Relaxed structures: Ni3Sr on amorphous HfO2

The learned potential PET-MAD made the oxide and the electrode by melting and quenching. DFT then relaxed the atoms toward forces of 0.1 eV/Å.

A periodic stack of oxide and electrode (Hf42Ni41O84Sr14), relaxed in r2SCAN:
181
Lattice="10.5 0 0 0 10.5 0 0 0 24.4511" pbc="T T T"
O 7.075 0.675 -0.002
O 4.194 3.419 0.147
Hf 8.581 5.287 0.194
Hf 3.002 1.716 0.254
O 1.683 5.615 0.387
Hf 6.531 2.622 0.631
Hf 5.887 6.61 0.705
O 8.517 3.225 0.82
O 1.487 8.227 0.763
Hf 5.593 10.018 0.756
O 9.44 7.358 0.854
O 4.409 8.348 0.977
O 7.022 8.448 1.01
O 4.105 5.942 1.437
O 4.892 1.363 1.525
Hf 0.076 3.098 1.533
O 2.314 0.275 1.56
Hf 0.434 9.733 1.637
O 9.992 4.997 1.693
O 2.236 2.816 1.997
O 7.444 5.89 1.964
Hf 0.671 6.686 2.05
Hf 3.819 4.188 2.246
O 5.776 3.752 2.267
O 10.457 1.279 2.402
O 7.305 1.815 2.632
O 8.974 9.665 2.66
O 5.756 9.898 2.764
Hf 7.968 7.852 2.862
O 2.463 7.458 3.112
Hf 4.21 8.539 3.271
Hf 7.41 4.115 3.435
O 5.858 7.387 3.383
Hf 2.24 1.178 3.484
O 1.399 5.208 3.5
Hf 5.599 1.305 3.648
O 9.677 7.009 3.623
Hf 8.838 0.923 3.721
O 1.173 9.871 3.739
O 3.868 2.494 3.869
O 9.129 3.104 4.007
O 4.095 5.093 4.066
O 3.856 10.442 4.287
Hf 0.486 3.853 4.723
O 7.513 5.616 4.702
O 6.211 3.191 4.821
Hf 2.556 6.314 4.836
O 7.091 0.566 4.917
O 7.763 8.239 4.873
O 1.224 2.051 4.971
O 4.023 7.714 5.193
O 9.616 0.2 5.481
Hf 6.05 6.978 5.505
Hf 4.281 3.702 5.606
Hf 0.663 9.258 5.566
Hf 9.165 6.826 5.691
O 0.925 7.256 5.661
O 2.284 4.511 5.932
O 9.864 4.935 6.088
O 4.262 1.824 6.547
O 5.212 5.273 6.532
O 5.842 8.986 6.473
Hf 7.805 9.889 6.497
O 2.126 9.978 6.641
Hf 4.172 10.298 6.586
O 9.533 8.57 6.808
Sr 7.645 4.032 7.04
O 7.514 6.696 6.993
Sr 0.511 1.199 7.653
Sr 0.769 4.916 8.171
Ni 5.888 9.947 8.4
Ni 7.954 0.76 8.845
Sr 5.657 6.766 8.897
Sr 4.623 2.369 9.092
Ni 9.397 2.762 9.32
Sr 9.058 8.388 9.748
Ni 1.276 2.441 10.214
Ni 8.351 4.607 10.272
Ni 6.239 0.183 10.487
Ni 9.79 0.919 10.71
Sr 2.725 9.674 10.729
Ni 7.768 2.21 10.977
Ni 6.223 4.367 11.081
Sr 2.435 5.338 11.28
Ni 7.305 6.473 11.396
Ni 6.117 8.553 11.523
Ni 10.004 3.401 11.579
Ni 5.529 2.069 11.719
Ni 3.204 2.077 11.794
Ni 9.452 5.77 11.942
Ni 5.083 6.373 11.939
Ni 7.979 10.256 11.947
Ni 0.929 1.504 12.313
Ni 10.286 9.755 12.399
Ni 0.463 7.416 12.604
Ni 4.751 0.011 12.697
Ni 4.631 4.099 12.763
Ni 8.524 7.989 12.86
Ni 9.057 1.659 13.089
Ni 6.958 3.221 13.109
Ni 4.196 8.211 13.075
Ni 0.603 4.908 13.37
Ni 6.75 0.976 13.59
Ni 2.472 3.394 13.559
Ni 8.984 4.08 13.742
Ni 1.97 9.13 13.685
Ni 6.528 9.053 13.698
Ni 2.662 0.885 13.785
Ni 4.648 2.104 13.93
Ni 0.357 2.742 14.303
Ni 8.572 10.107 14.283
Ni 0.367 0.409 14.371
Ni 9.449 6.37 14.43
Sr 6.439 5.86 14.527
Ni 10.271 8.553 14.483
Sr 2.161 6.507 15.091
Ni 8.037 8.145 15.536
Sr 4.713 9.845 15.634
Ni 10.463 4.639 15.663
Sr 8.263 2.382 16.265
Sr 2.682 2.611 16.407
Sr 0.212 9.694 17.014
O 0.647 5.83 17.196
Hf 9.005 6.226 17.155
O 7.515 4.794 17.469
O 2.318 0.621 18.02
O 7.745 0.338 18.082
Hf 7.246 8.821 18.14
O 5.304 9.622 18.05
O 9.87 2.143 18.329
O 9.384 7.979 18.366
O 4.482 2.36 18.734
O 1.845 3.472 18.767
Hf 4.133 0.371 19.086
Hf 1.06 5.474 19.124
O 6.892 6.91 19.154
Hf 1.067 1.62 19.302
O 9.489 5.232 19.336
Hf 6.944 4.897 19.402
O 10.28 10.407 19.397
Hf 8.623 1.186 19.602
O 3.072 5.599 19.717
O 7.889 3.078 20.047
O 1.109 7.365 19.967
Hf 3.517 3.545 20.08
O 7.846 9.072 20.162
O 3.166 9.337 20.17
Hf 10.019 8.598 20.31
O 2.726 1.552 20.564
O 5.335 4.306 20.66
Hf 3.139 7.399 20.902
O 5.111 0.439 20.982
O 0.831 4.597 21.04
O 5.099 7.356 21.04
O 10.366 2.178 21.064
Hf 9.35 4.188 21.081
O 7.703 5.5 21.242
Hf 7.021 7.519 21.309
O 0.717 9.81 21.62
O 8.434 0.721 21.769
Hf 3.223 10.401 21.967
O 9.161 7.98 22.067
O 3.221 3.763 22.184
Hf 6.54 0.638 22.395
O 2.245 6.363 22.471
Hf 10.482 0.743 22.612
O 3.198 8.582 22.719
Hf 5.109 4.322 22.792
O 6.73 9.129 22.841
O 6.222 2.587 22.95
Hf 1.429 4.603 23.001
O 9.78 4.7 23.078
O 1.949 0.884 23.188
O 4.753 6.212 23.476
O 4.445 0.427 23.622
O 7.478 6.755 23.617
Hf 8.505 8.556 23.893
O 1.069 2.882 24.207
Hf 2.948 7.183 24.256
O 9.883 10.126 24.257
O 6.57 4.624 24.357

A periodic stack of oxide and electrode (Hf42Ni41O84Sr14), relaxed in r2SCAN:
181
Lattice="10.5 0 0 0 10.5 0 0 0 24.3849" pbc="T T T"
O 3.561 4.509 0.076
O 5.276 9.405 0.064
O 9.234 0.299 0.347
Hf 1.587 3.894 0.25
O 7.745 8.761 0.321
O 1.12 8.914 0.327
Hf 1.852 0.268 0.355
Hf 8.059 3.628 0.443
Hf 5.279 5.635 0.647
O 3.536 7.365 0.66
O 7.415 5.533 0.829
O 9.828 7.366 0.923
O 6.248 1.204 1.214
Hf 4.495 2.724 1.263
Hf 1.45 7.164 1.28
Hf 7.993 7.244 1.735
O 0.179 3.675 1.804
O 5.882 7.215 1.838
O 3.162 10.06 1.817
Hf 9.799 1.702 1.913
O 2.628 3.134 1.994
Hf 4.791 8.892 1.998
O 1.023 0.621 2.182
O 5.073 4.515 2.281
O 8.05 2.965 2.402
O 1.439 5.801 2.786
O 0.896 8.26 3.041
O 8.588 0.423 3.1
Hf 6.768 1.373 3.205
O 4.86 2.21 3.229
O 5.652 9.993 3.419
O 8.663 5.883 3.467
O 7.859 8.273 3.464
Hf 1.964 9.876 3.537
Hf 1.453 3.781 3.552
O 3.597 8.152 3.554
O 10.215 2.481 3.943
Hf 4.988 4.068 4.247
Hf 0.27 6.736 4.339
Hf 8.813 3.967 4.446
O 3.168 4.84 4.522
O 6.881 3.155 4.597
O 5.6 6.003 4.742
O 0.333 10.306 4.684
Hf 8.71 9.691 4.783
O 0.185 4.806 4.891
Hf 3.594 6.834 4.993
Hf 7.49 6.839 5.017
O 1.958 2.424 5.077
O 3.284 10.404 5.098
O 7.058 0.547 5.17
O 9.478 7.822 5.438
Hf 5.282 9.672 5.456
O 1.726 7.196 5.608
Hf 0.05 1.492 5.83
O 8.135 5.26 5.963
O 7.013 8.603 5.954
O 4.748 3.014 6.053
O 8.933 2.711 6.2
Hf 3.266 1.575 6.339
Hf 6.557 2.124 6.409
O 4.385 8.046 6.356
O 9.301 10.487 6.588
O 5.175 0.61 6.869
O 1.47 0.993 7.189
Sr 0.756 8.937 7.306
Sr 8.966 4.32 8.103
Sr 7.902 9.433 8.423
Sr 4.132 7.553 8.894
Sr 1.702 1.705 9.555
Sr 5.522 1.837 9.912
Ni 9.984 7.681 10.258
Ni 10.283 9.961 10.367
Ni 1.697 8.546 10.491
Ni 9.862 5.428 10.679
Ni 8.216 0.63 10.831
Ni 9.848 3.106 10.995
Ni 1.396 4.449 10.962
Ni 6.203 9.384 10.983
Ni 3.824 9.759 10.977
Sr 6.888 5.399 11.331
Ni 3.238 6.1 11.432
Ni 8.411 8.938 11.58
Ni 3.703 3.793 11.727
Ni 4.753 7.75 11.717
Ni 1.829 0.027 11.845
Ni 1.024 6.668 11.886
Ni 10.262 1.057 12.038
Ni 7.991 2.412 12.257
Ni 3.835 1.274 12.391
Ni 1.591 2.556 12.444
Ni 9.268 6.885 12.409
Ni 6.357 0.628 12.532
Ni 2.639 8.328 12.638
Ni 0.166 8.911 12.559
Ni 5.703 2.916 12.931
Ni 10.041 4.569 12.961
Ni 2.061 4.864 13.105
Ni 6.654 8.111 13.069
Ni 8.625 0.191 13.332
Ni 4.612 9.586 13.287
Ni 9.682 2.369 13.924
Ni 3.465 3.037 13.944
Ni 7.762 4.027 13.951
Ni 8.724 8.509 14.028
Sr 4.625 6.014 14.189
Ni 7.99 6.242 14.178
Ni 4.981 1.211 14.489
Ni 7.326 1.728 14.551
Ni 1.13 3.508 14.64
Ni 6.625 9.882 14.606
Sr 1.665 0.48 14.659
Sr 0.589 6.837 14.976
Ni 5.877 3.401 15.251
Ni 6.957 7.696 15.603
Ni 6.741 5.398 16.06
Sr 4.388 9.278 16.445
Sr 8.846 10.178 16.379
Sr 9.241 3.842 16.457
Sr 3.55 3.263 16.779
O 2.028 7.641 17.22
O 1.94 0.118 17.529
O 3.813 5.45 17.827
O 10.496 5.449 17.921
O 9.717 8.431 17.899
O 4.583 1.36 18.156
Hf 5.648 6.112 18.221
O 7.979 3.167 18.384
Hf 1.926 5.957 18.354
Hf 1.098 8.986 18.38
Hf 6.718 1.551 18.52
O 5.065 8.013 18.548
O 8.516 0.602 18.607
O 1.895 2.838 18.8
Hf 9.366 6.782 18.977
Hf 2.828 1.081 19.105
O 7.543 5.71 19.503
O 0.875 7.297 19.629
O 6.529 10.227 19.634
O 2.69 9.388 19.798
Hf 4.904 9.251 20.076
Hf 8.295 3.799 20.195
O 2.362 5.069 20.165
O 0.095 9.788 20.167
O 8.182 7.975 20.32
Hf 8.539 9.935 20.276
O 4.271 0.628 20.548
O 6.825 2.337 20.456
O 5.085 5.793 20.464
Hf 1.091 3.416 20.596
O 9.967 5.102 20.67
O 1.97 1.64 21.078
O 9.746 2.524 21.066
Hf 6.873 6.587 21.436
Hf 1.425 8.999 21.535
Hf 3.574 5.319 21.727
O 5.64 8.385 21.693
O 7.244 4.539 21.834
O 4.248 3.294 21.924
O 2.858 7.29 21.981
Hf 3.594 1.325 22.263
Hf 6.179 2.895 22.298
O 8.367 10.228 22.321
O 1.635 4.176 22.413
O 0.154 7.762 22.413
Hf 10.143 5.747 22.636
O 5.58 0.972 22.75
O 8.393 6.688 22.752
O 3.011 9.829 22.775
O 0.484 10.378 22.842
Hf 9.708 1.642 23.095
O 5.232 6.298 23.051
Hf 4.217 8.162 23.237
O 7.742 2.089 23.398
O 9.595 4.026 23.544
Hf 9.656 8.9 23.866
Hf 6.956 0.097 24.018
O 0.871 2.002 24.23
O 3.424 1.592 24.3
O 5.958 3.639 24.322
O 1.046 5.814 24.252

A periodic stack of oxide and electrode (Hf42Ni41O84Sr14), relaxed in r2SCAN:
181
Lattice="10.5 0 0 0 10.5 0 0 0 24.9385" pbc="T T T"
Hf 6.039 1.855 0.101
Hf 8.705 4.789 0.095
Hf 8.604 9.635 0.183
O 2.376 0.361 0.301
Hf 5.785 6.848 0.41
O 10.155 8.354 0.557
O 4.828 0.293 0.861
O 7.143 8.452 1.091
O 7.339 0.545 1.159
O 4.43 2.923 1.243
O 1.8 5.539 1.156
O 1.634 2.649 1.342
O 2.052 8.327 1.266
O 7.193 5.513 1.42
O 6.994 2.865 1.641
O 4.511 5.514 1.683
O 4.686 8.238 1.662
O 9.721 5.225 1.782
O 9.533 10.477 1.994
Hf 3.119 1.194 2.07
Hf 0.766 4.119 2.441
Hf 3.09 6.903 2.363
Hf 6.102 9.78 2.361
Hf 8.555 1.77 2.517
Hf 0.286 8.906 2.496
Hf 5.799 4.208 2.575
O 1.636 10.447 2.823
O 4.346 10.458 3.327
O 9.171 7.67 3.364
Hf 8.39 5.783 3.479
O 1.371 7.356 3.529
O 10.395 2.339 3.599
O 2.358 4.858 3.553
O 7.298 0.892 3.744
O 6.347 5.862 3.757
O 8.211 3.663 3.903
O 2.576 2.027 3.981
O 10.328 5.077 4.237
O 3.926 7.37 4.168
O 4.914 3.805 4.299
O 6.325 9.127 4.271
O 10.319 9.644 4.498
Hf 1.143 0.61 4.702
Hf 4.342 9.205 5.037
Hf 3.163 3.527 5.146
Hf 1.465 6.072 5.112
Hf 9.812 3.311 5.3
Hf 9.275 8.113 5.392
Hf 5.214 6.091 5.457
O 8.267 6.391 5.501
Hf 7.058 0.202 5.608
O 2.556 10.059 5.651
O 1.197 4.034 5.962
O 3.281 5.504 5.982
O 0.015 1.604 6.145
O 0.364 7.275 6.327
O 5.264 0.019 6.408
O 5.212 7.799 6.397
O 8.214 9.383 6.542
O 7.447 1.937 6.588
O 6.082 4.822 6.757
O 3.885 2.77 6.863
Hf 5.889 2.975 7.442
Sr 3.087 0.634 7.792
Sr 7.845 5.83 8.104
Sr 9.281 1.467 8.545
Sr 2.353 4.235 8.5
Sr 5.849 8.886 8.498
Sr 0.716 7.727 8.819
Ni 5.109 4.504 9.749
Ni 5.348 2.163 9.794
Ni 7.284 3.465 9.811
Ni 3.737 6.721 9.801
Ni 2.956 8.888 10.027
Ni 9.778 4.499 10.137
Ni 4.172 0.295 10.398
Ni 5.91 6.478 10.528
Ni 1.606 0.435 10.572
Ni 9.194 9.113 10.694
Ni 0.438 2.738 11.056
Ni 9.701 6.788 11.216
Ni 7.834 5.253 11.28
Ni 1.356 5.177 11.412
Ni 4.987 8.486 11.416
Ni 9.959 0.664 11.529
Ni 7.561 7.758 11.51
Sr 6.81 0.469 11.704
Ni 8.62 2.847 11.724
Ni 4.032 5.436 11.709
Ni 2.457 7.253 11.719
Ni 0.79 8.9 11.675
Ni 5.955 3.767 11.801
Sr 3.149 2.617 12.054
Ni 3.003 9.771 12.149
Ni 9.855 4.677 12.552
Ni 6.235 6.121 12.851
Ni 1.182 0.254 13.143
Ni 0.501 6.769 13.153
Ni 4.274 7.308 13.296
Ni 10.323 2.122 13.439
Ni 8.512 6.409 13.437
Ni 7.464 4.193 13.521
Ni 6.463 8.379 13.506
Ni 2.598 5.767 13.67
Ni 4.769 4.597 13.845
Ni 4.543 9.579 13.788
Ni 5.816 2.442 13.861
Ni 1.089 4.105 13.936
Ni 2.114 8.418 13.862
Sr 9.282 9.353 13.98
Ni 8.05 1.928 14.275
Ni 6.355 0.256 14.583
Ni 9.383 3.824 14.735
Sr 3.043 1.153 15.262
Sr 0.212 6.248 16.069
Sr 4.421 7.607 16.065
Sr 6.513 3.725 16.39
Sr 9.905 1.646 17.135
O 2.179 0.873 17.569
O 0.699 7.868 17.979
O 3.65 8.874 18.177
O 4.016 3.637 18.422
O 5.051 0.744 18.55
Hf 1.708 9.513 18.555
O 7.958 0.98 18.733
O 7.165 3.556 18.841
O 7.188 8.69 18.759
Hf 3.392 1.797 18.92
O 9.159 5.822 18.932
O 5.496 6.557 18.905
O 10.444 10.468 19.104
O 10.304 2.849 19.181
Hf 5.274 9.292 19.251
Hf 4.077 5.259 19.569
O 2.221 5.858 19.579
Hf 7.392 6.876 19.664
Hf 6.479 1.868 19.809
Hf 0.483 6.848 19.776
Hf 8.637 9.97 19.838
Hf 8.837 4.021 19.875
O 2.395 0.446 20.16
O 1.531 8.49 20.43
O 9.197 7.96 20.493
O 4.548 2.053 20.657
O 6.616 10.428 20.693
Hf 0.504 1.642 20.847
O 4.437 8.914 20.995
O 1.984 3.048 21.205
O 7.744 5.405 21.184
O 4.84 4.8 21.282
O 9.242 0.623 21.401
O 7.249 2.786 21.429
O 6.812 7.744 21.39
O 10.48 5.835 21.484
O 9.708 3.32 21.583
Hf 2.653 9.488 21.807
Hf 3.539 1.955 22.374
Hf 8.7 6.917 22.423
Hf 6.211 9.421 22.518
O 1.744 0.704 22.564
Hf 0.851 4.223 22.599
Hf 6.275 4.42 22.615
O 4.206 0.022 22.948
Hf 8.752 1.962 22.908
O 8.2 8.699 23.291
O 5.072 2.752 23.391
O 7.018 0.58 23.536
O 2.09 5.568 23.514
O 2.207 8.458 23.483
O 7.412 5.927 23.708
O 2.419 3.077 23.757
O 9.938 6.155 23.975
O 5.281 8.319 23.958
O 7.522 3.291 24.06
O 5.064 5.287 24.096
O 10.211 3.482 24.197
O 9.677 0.744 24.302
Hf 0.987 1.654 24.444
Hf 1.238 7.067 24.681
Hf 3.369 4.647 24.925
Hf 3.629 9.173 24.923
